Relaxed structures from a DFT study of a vacancy of O next to a vacancy of Sc in Sc2O3 (Ia-3)

They can include metastable forms and reference structures, such as a clean host or a free molecule. Learned potentials proposed many of the starting structures, and made any amorphous part.

A periodic cell (O95Sc63, charge -1), relaxed in r2SCAN:
158
Lattice="0 9.8338 9.8338 -9.8338 -9.8338 0 0 -9.8338 9.8338" pbc="T T T"
O -1.523 -1.158 1.074
O -3.864 -3.389 1.176
O -6.081 -5.971 1.509
Sc -4.585 -4.867 2.444
Sc -7.367 -7.369 2.456
Sc -2.455 -2.453 2.461
Sc -0.351 0.004 2.457
O -8.653 -8.761 3.379
O -6.089 -3.853 3.408
O -3.749 -1.069 3.409
O -5.966 -8.307 3.732
O -1.058 -1.518 3.743
O -3.897 -6.412 3.776
O -8.311 -6.079 3.834
O -1.518 1.168 3.84
O -3.404 -3.746 3.858
Sc -4.923 -2.458 4.575
Sc 0 2.457 4.552
Sc -7.382 -9.479 4.932
Sc -7.386 -4.567 4.936
Sc -2.454 -0.352 4.923
Sc -2.47 -5.247 4.958
Sc -9.818 -12.268 5.278
Sc -4.964 -7.377 5.309
O -8.307 -10.998 5.99
O -3.359 -8.654 5.955
O -6.433 -6.082 5.973
O -1.515 -3.756 5.989
O -3.424 1.147 5.965
O -8.792 -8.316 6.06
O -1.072 -6.44 6.084
O -5.994 -3.398 6.096
O -3.854 -1.537 6.085
O -1.072 3.365 6.063
O -8.667 -13.681 6.443
O -6.067 -8.776 6.403
O -8.677 -3.838 6.414
O -1.174 -1.09 6.426
O -3.755 -5.987 6.451
Sc -4.6 -0.01 7.339
Sc -7.376 -12.284 7.374
Sc -4.569 -9.831 7.371
Sc -7.468 -7.363 7.426
Sc -2.46 -7.372 7.384
Sc -5.309 -4.941 7.402
Sc -0.347 -4.915 7.378
Sc -7.398 -2.488 7.39
Sc -2.457 -2.473 7.353
Sc -2.399 2.431 7.423
Sc -0.373 4.83 7.444
Sc -9.487 -9.769 7.453
O -8.582 -5.861 8.22
O -8.666 -15.816 8.312
O -6.055 -10.928 8.3
O -1.165 -8.762 8.315
O -3.758 -3.873 8.315
O -6.101 -1.084 8.31
O -1.277 0.928 8.359
O -8.117 -8.809 8.62
O -3.917 1.477 8.646
O -1.756 3.866 8.625
O -8.762 -11.393 8.679
O -3.849 -8.315 8.654
O -5.99 -6.455 8.68
O -1.076 -3.392 8.668
O -8.771 -1.508 8.673
O -1.064 6.468 8.679
O -6.439 -13.587 8.765
O -3.387 -10.992 8.76
O -1.513 -6.08 8.768
O -6.454 -3.762 8.782
O -3.438 -1.223 8.757
Sc -9.831 -17.211 9.482
Sc -4.913 -12.288 9.471
Sc -4.966 -2.503 9.475
Sc -2.551 0.252 9.71
Sc -7.372 -15.101 9.824
Sc -7.357 -10.181 9.806
Sc -2.463 -9.478 9.833
Sc -7.493 -5.343 9.834
Sc -2.466 -4.561 9.826
Sc -7.37 -0.352 9.83
Sc -2.449 5.277 9.812
Sc -9.814 -12.282 10.181
Sc -4.941 -7.374 10.189
Sc -4.902 2.47 10.168
Sc -0.004 7.374 10.197
O -8.319 -13.586 10.893
O -6.431 -8.675 10.921
O -3.392 -6.081 10.894
O -8.326 -3.736 10.901
O -1.46 -1.016 10.947
O -6.391 1.174 10.892
O -3.395 3.757 10.942
O -8.762 -16.269 10.999
O -5.962 -11.362 11.012
O -1.064 -8.308 10.999
O -3.85 -3.389 11
O -5.975 -1.511 11.002
O -8.754 -6.403 11.122
O -1.174 -3.802 11.348
O -3.645 1.094 11.334
O -8.637 -10.933 11.372
O -3.744 -8.768 11.351
O -6.071 -6.007 11.37
O -8.657 -1.056 11.353
O -1.176 5.996 11.367
Sc -9.483 -14.743 12.293
Sc -7.346 -12.309 12.284
Sc -5.272 -9.827 12.301
Sc -7.405 -7.362 12.268
Sc -2.461 -7.373 12.288
Sc -9.49 -4.938 12.28
Sc -4.573 -4.935 12.287
Sc -7.383 -2.466 12.289
Sc -2.491 -2.47 12.289
Sc -5.257 0.004 12.289
Sc -0.264 -0.192 12.447
Sc -2.61 2.554 12.411
O -1.171 -5.973 13.215
O -6.084 -3.851 13.23
O -3.74 -1.058 13.221
O -1.217 3.841 13.25
O -8.668 -8.794 13.253
O -1.505 1.144 13.501
O -8.77 -13.224 13.575
O -5.983 -8.329 13.6
O -3.85 -6.437 13.573
O -8.751 -3.387 13.591
O -1.071 -1.576 13.615
O -6.441 -11.011 13.691
O -8.349 -6.096 13.748
O -3.393 -3.739 13.673
O -6.421 -1.157 13.671
Sc -4.926 -2.462 14.394
Sc -0.002 2.459 14.386
Sc -7.365 -9.482 14.76
Sc -2.458 -5.28 14.772
Sc -7.384 -4.563 14.754
Sc -2.476 -0.355 14.757
Sc -4.907 -7.377 15.104
Sc -9.827 -12.34 15.152
O -8.319 -11.001 15.826
O -6.442 -6.084 15.824
O -1.534 -3.761 15.832
O -8.782 -8.313 15.921
O -5.979 -3.395 15.913
O -3.841 -1.505 15.9
O -3.762 -5.992 16.247
O -6.104 -8.767 16.28
O -1.17 -1.057 16.26
Sc -9.478 -9.836 17.212
Sc -7.379 -7.366 17.202
Sc -5.255 -4.919 17.199
Sc -2.45 -2.467 17.214
O -3.767 -3.813 18.136
O -5.981 -6.433 18.497
O -8.308 -8.659 18.607

A periodic cell (O95Sc63, charge -2, net moment 1 μB), relaxed in r2SCAN:
158
Lattice="0 9.8338 9.8338 -9.8338 -9.8338 0 0 -9.8338 9.8338" pbc="T T T"
O -1.51 -1.12 1.099
O -3.859 -3.395 1.169
O -6.089 -5.972 1.506
Sc -7.38 -7.374 2.458
Sc -4.567 -4.911 2.461
Sc -2.474 -2.444 2.466
Sc -0.33 -0.032 2.56
O -8.614 -8.767 3.369
O -6.08 -3.849 3.4
O -3.751 -1.072 3.411
O -5.964 -8.308 3.743
O -3.851 -6.432 3.75
O -8.242 -6.081 3.823
O -1.078 -1.601 3.754
O -3.403 -3.752 3.852
O -1.346 1.055 3.959
Sc -0.059 2.484 4.536
Sc -4.919 -2.449 4.574
Sc -7.375 -9.464 4.906
Sc -2.46 -5.271 4.92
Sc -7.373 -4.567 4.913
Sc -2.44 -0.323 4.903
Sc -9.831 -12.305 5.277
Sc -4.913 -7.371 5.273
O -8.309 -11.001 5.97
O -3.385 -8.661 5.97
O -6.425 -6.083 5.99
O -1.518 -3.757 5.982
O -3.404 1.166 5.989
O -8.751 -8.307 6.076
O -1.067 -6.437 6.085
O -5.989 -3.4 6.098
O -3.859 -1.523 6.097
O -1.078 3.371 6.134
O -8.655 -13.688 6.435
O -6.079 -8.764 6.426
O -3.742 -5.984 6.444
O -8.671 -3.86 6.443
O -1.161 -1.077 6.437
Sc -7.372 -12.287 7.365
Sc -9.48 -9.82 7.354
Sc -4.568 -9.831 7.353
Sc -7.382 -7.372 7.373
Sc -2.459 -7.375 7.394
Sc -5.272 -4.928 7.402
Sc -0.355 -4.907 7.373
Sc -7.378 -2.468 7.385
Sc -2.459 -2.451 7.373
Sc -4.569 0.001 7.368
Sc -2.468 2.459 7.372
Sc -0.373 4.903 7.371
O -8.654 -15.818 8.308
O -6.085 -10.899 8.307
O -8.675 -5.989 8.316
O -3.752 -3.831 8.294
O -6.094 -1.069 8.318
O -1.169 1.058 8.324
O -1.156 -8.752 8.394
O -3.86 -8.311 8.601
O -1.053 -3.388 8.643
O -8.763 -11.351 8.652
O -3.407 -11.019 8.75
O -6.004 -6.449 8.667
O -8.773 -1.517 8.679
O -3.86 1.509 8.675
O -1.076 6.445 8.677
O -6.443 -13.581 8.762
O -8.32 -8.667 8.757
O -1.489 -6.086 8.763
O -6.438 -3.755 8.781
O -3.394 -1.161 8.763
O -1.524 3.75 8.791
Sc -9.788 -17.18 9.435
Sc -4.931 -12.291 9.48
Sc -4.907 -2.454 9.479
Sc -0.003 2.458 9.479
Sc -7.377 -15.094 9.839
Sc -7.381 -10.185 9.839
Sc -2.537 -9.532 9.828
Sc -7.373 -5.291 9.846
Sc -2.484 -4.572 9.846
Sc -7.383 -0.352 9.849
Sc -2.457 0.354 9.832
Sc -2.46 5.278 9.836
Sc -4.87 -7.392 10.208
Sc 0 -2.464 10.178
Sc -4.917 2.46 10.184
Sc -0.004 7.389 10.206
O -3.572 -5.974 10.712
O -8.305 -13.578 10.892
O -6.503 -8.676 10.923
O -8.324 -3.753 10.9
O -1.504 -1.154 10.892
O -6.423 1.171 10.889
O -3.401 3.754 10.906
O -8.803 -16.292 10.997
O -5.999 -11.368 10.996
O -8.792 -6.436 11.008
O -3.823 -3.32 10.99
O -5.986 -1.51 10.998
O -1.07 1.526 11.007
O -3.835 -8.929 11.179
O -1.161 -3.836 11.337
O -8.67 -10.903 11.353
O -6.136 -5.998 11.376
O -8.656 -1.088 11.372
O -3.744 1.076 11.356
O -1.176 5.997 11.357
Sc -9.506 -14.757 12.325
Sc -7.377 -12.292 12.295
Sc -5.252 -9.817 12.269
Sc -7.371 -7.384 12.296
Sc -4.536 -4.975 12.262
Sc -9.482 -4.914 12.294
Sc -7.359 -2.469 12.29
Sc -2.452 -2.461 12.282
Sc -5.267 0.003 12.292
Sc -0.352 0 12.292
Sc -2.459 2.461 12.291
O -8.679 -8.775 13.249
O -6.078 -3.836 13.217
O -3.741 -1.042 13.227
O -1.174 3.855 13.232
O -1.059 -5.815 13.404
O -8.753 -13.215 13.594
O -5.997 -8.332 13.586
O -8.753 -3.402 13.585
O -1.053 -1.504 13.59
O -6.446 -11.018 13.697
O -4.023 -6.258 13.69
O -8.328 -6.084 13.694
O -3.368 -3.696 13.669
O -6.429 -1.162 13.677
O -1.525 1.176 13.68
Sc -4.901 -2.468 14.372
Sc 0 2.458 14.4
Sc -7.373 -9.492 14.749
Sc -2.486 -5.293 14.691
Sc -7.349 -4.565 14.733
Sc -2.456 -0.353 14.745
Sc -4.899 -7.35 15.076
Sc -0.009 -2.475 15.11
O -8.325 -11.009 15.836
O -6.451 -6.083 15.829
O -1.53 -3.747 15.836
O -8.78 -8.318 15.927
O -5.972 -3.396 15.912
O -3.847 -1.518 15.908
O -6.101 -8.782 16.275
O -3.757 -6.006 16.343
O -1.174 -1.057 16.285
Sc -9.484 -9.837 17.222
Sc -7.354 -7.386 17.193
Sc -5.269 -4.928 17.206
Sc -2.463 -2.476 17.195
O -3.756 -3.847 18.157
O -5.988 -6.437 18.503
O -8.296 -8.662 18.586

A periodic cell (O95Sc63, charge -3), relaxed in r2SCAN:
158
Lattice="0 9.8338 9.8338 -9.8338 -9.8338 0 0 -9.8338 9.8338" pbc="T T T"
O -1.538 -1.18 1.09
O -3.866 -3.409 1.168
O -6.084 -5.975 1.502
Sc -7.404 -7.377 2.438
Sc -4.57 -4.915 2.459
Sc -2.463 -2.444 2.473
Sc -0.32 0.027 2.499
O -8.608 -8.765 3.381
O -6.084 -3.849 3.398
O -3.758 -1.075 3.413
O -5.962 -8.309 3.742
O -3.848 -6.439 3.748
O -8.242 -6.079 3.821
O -1.105 -1.62 3.766
O -3.417 -3.763 3.86
O -1.339 1.054 3.981
Sc -0.062 2.482 4.533
Sc -4.918 -2.451 4.574
Sc -7.375 -9.461 4.904
Sc -2.46 -5.269 4.924
Sc -7.375 -4.567 4.911
Sc -2.428 -0.331 4.893
Sc -4.913 -7.374 5.273
Sc -0.004 -2.464 5.27
O -8.307 -10.996 5.973
O -3.384 -8.66 5.968
O -6.427 -6.082 5.991
O -1.518 -3.758 5.987
O -3.407 1.163 5.991
O -8.749 -8.302 6.08
O -1.06 -6.43 6.082
O -5.992 -3.401 6.099
O -3.861 -1.528 6.101
O -1.08 3.369 6.136
O -8.652 -13.68 6.434
O -6.074 -8.761 6.432
O -3.745 -5.978 6.436
O -8.673 -3.862 6.442
O -1.159 -1.079 6.447
Sc -7.368 -12.284 7.365
Sc -9.477 -9.82 7.351
Sc -4.547 -9.823 7.374
Sc -7.377 -7.374 7.373
Sc -2.445 -7.374 7.399
Sc -5.271 -4.928 7.4
Sc -0.342 -4.92 7.387
Sc -7.381 -2.463 7.389
Sc -2.458 -2.456 7.372
Sc -4.575 0 7.367
Sc -2.47 2.454 7.369
Sc -0.376 4.903 7.37
O -8.636 -15.804 8.297
O -6.079 -10.889 8.309
O -1.154 -8.749 8.32
O -8.676 -5.989 8.317
O -3.754 -3.831 8.297
O -6.101 -1.068 8.319
O -1.168 1.056 8.324
O -3.847 -8.296 8.61
O -1.052 -3.388 8.647
O -8.761 -11.348 8.652
O -3.392 -11.012 8.745
O -6.004 -6.448 8.668
O -8.783 -1.521 8.678
O -3.86 1.507 8.675
O -1.074 6.435 8.677
O -6.434 -13.57 8.759
O -8.32 -8.667 8.758
O -1.488 -6.09 8.773
O -6.44 -3.755 8.782
O -3.397 -1.161 8.765
O -1.526 3.745 8.791
Sc -9.814 -17.251 9.499
Sc -4.912 -12.278 9.478
Sc -4.915 -2.449 9.481
Sc -0.004 2.457 9.477
Sc -7.384 -15.09 9.829
Sc -7.376 -10.184 9.838
Sc -7.372 -5.294 9.848
Sc -2.48 -4.577 9.845
Sc -2.46 0.355 9.831
Sc -2.462 5.275 9.838
Sc -2.466 -9.493 9.877
Sc -7.421 -0.342 9.863
Sc -9.832 -12.295 10.177
Sc -4.859 -7.397 10.209
Sc -4.922 2.461 10.185
Sc -0.016 7.384 10.213
O -3.58 -5.963 10.716
O -8.302 -13.558 10.887
O -6.505 -8.674 10.921
O -8.322 -3.764 10.903
O -1.505 -1.152 10.891
O -6.423 1.17 10.886
O -3.398 3.747 10.905
O -8.779 -16.242 10.986
O -5.997 -11.364 10.995
O -8.791 -6.444 11.007
O -3.826 -3.314 10.992
O -5.994 -1.509 10.999
O -1.071 1.526 11.005
O -3.84 -8.924 11.188
O -1.162 -3.831 11.337
O -8.67 -10.896 11.352
O -6.138 -5.996 11.38
O -8.664 -1.116 11.386
O -3.745 1.072 11.355
O -1.175 5.973 11.359
Sc -9.502 -14.755 12.319
Sc -7.375 -12.288 12.293
Sc -5.247 -9.816 12.266
Sc -7.369 -7.386 12.296
Sc -4.538 -4.971 12.265
Sc -9.479 -4.918 12.294
Sc -7.364 -2.47 12.291
Sc -2.454 -2.46 12.28
Sc -5.273 0.005 12.291
Sc -0.353 0.001 12.291
Sc -2.461 2.46 12.292
O -8.678 -8.775 13.244
O -6.076 -3.837 13.223
O -3.742 -1.04 13.226
O -1.174 3.851 13.232
O -1.055 -5.798 13.414
O -8.751 -13.211 13.592
O -5.995 -8.33 13.585
O -8.754 -3.41 13.586
O -1.053 -1.505 13.585
O -6.447 -11.017 13.697
O -4.024 -6.254 13.694
O -8.326 -6.087 13.695
O -3.368 -3.692 13.67
O -6.428 -1.162 13.679
O -1.524 1.174 13.679
Sc -4.901 -2.463 14.375
Sc 0 2.459 14.399
Sc -7.369 -9.49 14.75
Sc -2.485 -5.289 14.695
Sc -7.351 -4.563 14.738
Sc -2.456 -0.353 14.748
Sc -4.9 -7.351 15.08
Sc -0.01 -2.478 15.109
O -8.32 -11.011 15.831
O -6.445 -6.078 15.824
O -1.529 -3.749 15.837
O -8.774 -8.316 15.913
O -5.97 -3.391 15.911
O -3.844 -1.515 15.908
O -6.101 -8.779 16.272
O -3.756 -6.006 16.346
O -1.168 -1.065 16.272
Sc -9.482 -9.828 17.214
Sc -7.37 -7.37 17.198
Sc -5.268 -4.923 17.209
Sc -2.459 -2.463 17.207
O -3.752 -3.846 18.155
O -5.98 -6.434 18.5
O -8.285 -8.664 18.56
